Relaxed surfaces of Y2CoAl8 (P4/mmm)

Miller indices refer to the conventional cell with roughly a = 4.2 Å, c = 11.1 Å. A slab's termination, or an adsorbate's site, needn't be the most stable one. Unless it was free, the lattice is the bulk crystal's, which may come from another functional.

A (001) slab (8 Al, 1 Co and 2 Y atoms), relaxed in r2SCAN with the first 2 atoms held:
11
Lattice="4.2014 0 0 0 4.2014 0 0 0 24.2919" pbc="T T F"
Y 0 0 12.334
Al 2.101 2.101 12.316
Al 2.101 0 7.643
Al 0 2.101 7.643
Co 0 0 8.863
Al 2.101 0 10.194
Al 0 2.101 10.194
Al 2.101 0 14.528
Al 0 2.101 14.528
Al 2.101 2.101 16.4
Y 0 0 16.747

A (001) slab (8 Al, 1 Co and 2 Y atoms), relaxed in r2SCAN with the first 3 atoms held:
11
Lattice="4.2014 0 0 0 4.2014 0 0 0 24.2495" pbc="T T F"
Al 2.101 0 11.916
Al 0 2.101 11.916
Co 0 0 13.197
Al 2.101 0 7.582
Al 0 2.101 7.582
Y 0 0 9.797
Al 2.101 2.101 9.753
Al 2.101 0 14.483
Al 0 2.101 14.483
Al 2.101 2.101 16.359
Y 0 0 16.677

A (113) slab (40 Al, 5 Co and 10 Y atoms), relaxed in r2SCAN:
55
Lattice="5.9417 0 0 2.9709 14.2313 0 0 0 25.2755" pbc="T T F"
Y 5.942 2.516 7.685
Al 4.393 13.991 7.692
Al 7.491 13.991 7.692
Al 2.971 2.732 7.777
Al 1.569 5.156 7.842
Al 4.373 5.156 7.842
Y 2.971 7.915 8.106
Al 5.942 8.173 8.104
Al 4.45 10.522 8.306
Al 7.434 10.522 8.306
Co 5.942 12.388 8.349
Y 2.971 0.771 10.141
Al 4.437 12.383 10.12
Al 7.446 12.383 10.12
Al 5.942 0.784 10.167
Al 1.509 3.404 10.184
Al 4.432 3.404 10.184
Al 2.971 5.991 10.375
Y 5.942 6.032 10.373
Co 2.971 10.498 10.438
Al 4.487 8.635 10.62
Al 7.396 8.635 10.62
Al 4.438 10.548 12.374
Al 7.445 10.548 12.374
Al 1.485 1.534 12.638
Al 4.456 1.534 12.638
Co 5.942 8.65 12.638
Y 2.971 13.167 12.569
Al 5.942 13.163 12.558
Y 2.971 4.133 12.706
Al 5.942 4.136 12.717
Al 1.503 6.751 12.901
Al 4.438 6.751 12.901
Al 4.487 8.665 14.655
Al 7.396 8.665 14.655
Co 2.971 6.801 14.837
Al 2.971 11.308 14.901
Y 5.942 11.268 14.903
Al 2.971 2.284 15.109
Y 5.942 2.297 15.135
Al 4.432 13.895 15.092
Al 7.451 13.895 15.092
Al 1.504 4.917 15.155
Al 4.437 4.917 15.155
Co 5.942 4.911 16.927
Al 1.492 6.778 16.97
Al 4.45 6.778 16.97
Al 5.942 9.127 17.172
Y 2.971 9.385 17.169
Al 4.373 12.143 17.433
Al 7.511 12.143 17.433
Al 5.942 0.336 17.498
Y 2.971 0.552 17.59
Al 1.549 3.308 17.584
Al 4.393 3.308 17.584

A (103) slab (64 Al, 8 Co and 16 Y atoms), relaxed in r2SCAN:
88
Lattice="8.4029 0 0 0 16.7918 0 0 0 26.4041" pbc="T T F"
Al 6.302 6.927 7.996
Al 2.101 6.978 7.969
Al 2.101 9.61 8.384
Al 6.302 9.588 8.403
Al 0.005 12.812 8.656
Al 4.196 12.812 8.656
Y 0.088 15.946 8.677
Y 4.114 15.946 8.677
Al 2.101 2.069 8.845
Al 4.938 2.088 8.832
Al 7.667 2.088 8.832
Y 0.065 5.062 9.049
Y 4.136 5.062 9.049
Co 0.001 10.552 9.304
Co 4.201 10.552 9.304
Al 4.21 8.103 9.39
Al 8.394 8.103 9.39
Al 2.101 11.399 10.135
Al 6.302 11.429 10.102
Al 2.101 14.231 10.096
Al 6.302 14.317 10.057
Al 6.302 0.319 10.401
Al 2.101 0.121 10.63
Al 6.302 3.698 10.662
Al 6.302 6.555 10.745
Al 2.101 3.855 10.847
Al 2.101 6.632 10.756
Al 0.003 9.716 11.497
Al 4.199 9.716 11.497
Y 4.206 12.734 11.701
Y 8.398 12.734 11.701
Al 4.262 15.686 11.721
Al 8.342 15.686 11.721
Y 0.041 1.946 11.869
Y 4.161 1.946 11.869
Co 0 7.346 11.872
Co 4.201 7.346 11.872
Al 4.225 4.965 12.18
Al 8.38 4.965 12.18
Al 6.302 8.126 12.811
Al 2.101 8.142 12.868
Al 6.302 11.107 13.009
Al 2.101 11.119 13.097
Al 6.302 14.11 13.246
Al 2.101 14.19 13.158
Al 6.302 0.389 13.307
Al 2.101 0.401 13.395
Al 6.302 3.366 13.536
Al 2.101 3.382 13.594
Al 0.023 6.543 14.224
Al 4.178 6.543 14.224
Co 0 4.162 14.532
Co 4.201 4.162 14.532
Y 4.242 9.562 14.535
Y 8.362 9.562 14.535
Al 0.06 12.614 14.683
Al 4.141 12.614 14.683
Y 0.005 15.566 14.703
Y 4.197 15.566 14.703
Al 4.204 1.791 14.907
Al 8.4 1.791 14.907
Al 6.302 4.876 15.648
Al 6.302 7.653 15.557
Al 2.101 4.953 15.659
Al 2.101 7.81 15.742
Al 6.302 11.386 15.774
Al 2.101 11.188 16.003
Al 2.101 0.079 16.303
Al 6.302 0.109 16.27
Al 2.101 13.983 16.347
Al 6.302 14.069 16.308
Al 0.009 3.405 17.014
Al 4.193 3.405 17.014
Co -0.001 0.956 17.101
Co 4.202 0.956 17.101
Y 4.267 6.446 17.355
Y 8.338 6.446 17.355
Al 0.736 9.419 17.572
Al 3.465 9.419 17.572
Al 6.302 9.439 17.559
Y 4.289 12.354 17.727
Y 8.315 12.354 17.727
Al 4.207 15.487 17.748
Al 8.398 15.487 17.748
Al 2.101 1.92 18.001
Al 6.302 1.898 18.02
Al 6.302 4.53 18.435
Al 2.101 4.581 18.408

A (112) slab (64 Al, 8 Co and 16 Y atoms), relaxed in r2SCAN:
88
Lattice="11.8834 0 0 0 12.5858 0 0 0 25.7758" pbc="T T F"
Al 5.876 0.801 7.53
Al 11.817 0.801 7.53
Y 2.905 1.426 7.912
Y 8.847 1.426 7.912
Al 1.517 11.305 8.358
Al 4.292 11.305 8.357
Al 7.458 11.305 8.358
Al 10.233 11.305 8.357
Al 5.871 3.401 8.484
Al 11.813 3.401 8.484
Co 5.875 9.887 9.339
Co 11.816 9.887 9.339
Al 1.479 8.073 9.56
Al 4.329 8.073 9.559
Al 7.421 8.073 9.56
Al 10.271 8.073 9.559
Y 2.905 5.321 9.722
Y 8.847 5.321 9.722
Al 5.875 5.836 9.697
Al 11.817 5.836 9.697
Al 1.599 2.592 10.355
Al 4.206 2.592 10.357
Al 7.541 2.592 10.355
Al 10.148 2.592 10.357
Al 2.903 0.096 10.644
Al 8.844 0.096 10.644
Y 5.874 0.152 10.602
Y 11.815 0.152 10.602
Al 1.431 10.175 11.091
Al 4.376 10.175 11.091
Al 7.373 10.175 11.091
Al 10.317 10.175 11.091
Co 2.904 8.417 11.714
Co 8.846 8.417 11.714
Al 1.402 6.605 12.128
Al 4.406 6.606 12.128
Al 7.344 6.605 12.128
Al 10.348 6.606 12.128
Y 5.874 3.987 12.359
Y 11.816 3.987 12.359
Al 2.903 4 12.457
Al 8.845 4 12.457
Al 1.418 1.385 12.887
Al 4.389 1.383 12.889
Al 7.36 1.385 12.887
Al 10.331 1.383 12.889
Al 5.874 11.354 13.318
Al 11.816 11.354 13.318
Y 2.903 11.367 13.417
Y 8.845 11.367 13.417
Al 1.435 8.748 13.648
Al 4.373 8.749 13.648
Al 7.377 8.748 13.648
Al 10.315 8.749 13.648
Co 5.875 6.937 14.062
Co 11.816 6.937 14.062
Al 1.405 5.178 14.685
Al 4.402 5.178 14.684
Al 7.346 5.178 14.685
Al 10.343 5.178 14.684
Al 5.874 2.672 15.132
Al 11.815 2.672 15.132
Y 2.903 2.616 15.174
Y 8.844 2.616 15.174
Al 1.235 0.176 15.419
Al 4.57 0.176 15.421
Al 7.177 0.176 15.419
Al 10.512 0.176 15.421
Al 2.905 9.518 16.079
Al 8.846 9.518 16.079
Y 5.876 10.033 16.053
Y 11.818 10.033 16.053
Al 1.358 7.281 16.216
Al 4.45 7.281 16.216
Al 7.3 7.281 16.216
Al 10.392 7.281 16.216
Co 2.904 5.467 16.437
Co 8.846 5.467 16.437
Al 2.9 11.952 17.291
Al 8.842 11.952 17.291
Al 1.321 4.049 17.419
Al 4.487 4.049 17.418
Al 7.263 4.049 17.419
Al 10.429 4.049 17.418
Y 5.876 1.342 17.863
Y 11.818 1.342 17.863
Al 2.905 1.967 18.246
Al 8.846 1.967 18.246

A (001) slab (32 Al, 4 Co and 8 Y atoms), relaxed in r2SCAN:
44
Lattice="4.2014 0 0 0 16.8057 0 0 0 26.3949" pbc="T T F"
Al 0 13.716 6.841
Al 0 10.713 7.467
Al 2.101 12.282 7.537
Al 2.101 15.005 7.787
Y 0 8.505 9.579
Y 0 0.105 9.651
Y 0 4.296 9.681
Y 0 12.915 9.826
Al 2.101 10.717 9.85
Al 2.101 6.397 9.978
Al 2.101 2.217 10.083
Al 2.101 14.926 10.371
Al 0 6.436 11.801
Al 2.101 8.535 11.793
Al 0 10.672 11.845
Al 0 2.239 11.949
Al 2.101 4.353 11.866
Al 2.101 0.262 12.023
Al 2.101 12.692 11.978
Al 0 14.937 12.062
Co 0 8.592 13.05
Co 0 4.358 13.176
Co 0 12.761 13.219
Co 0 0.19 13.345
Al 0 6.534 14.333
Al 2.101 4.289 14.417
Al 2.101 8.665 14.372
Al 0 10.642 14.446
Al 2.101 12.756 14.529
Al 2.101 0.132 14.602
Al 0 2.269 14.55
Al 0 14.839 14.594
Al 2.101 6.523 16.024
Al 2.101 10.62 16.312
Al 2.101 14.8 16.417
Al 2.101 2.314 16.545
Y 0 4.513 16.569
Y 0 8.507 16.744
Y 0 12.698 16.714
Y 0 0.102 16.816
Al 2.101 6.602 18.608
Al 0 2.31 18.928
Al 2.101 3.879 18.858
Al 0 5.313 19.554
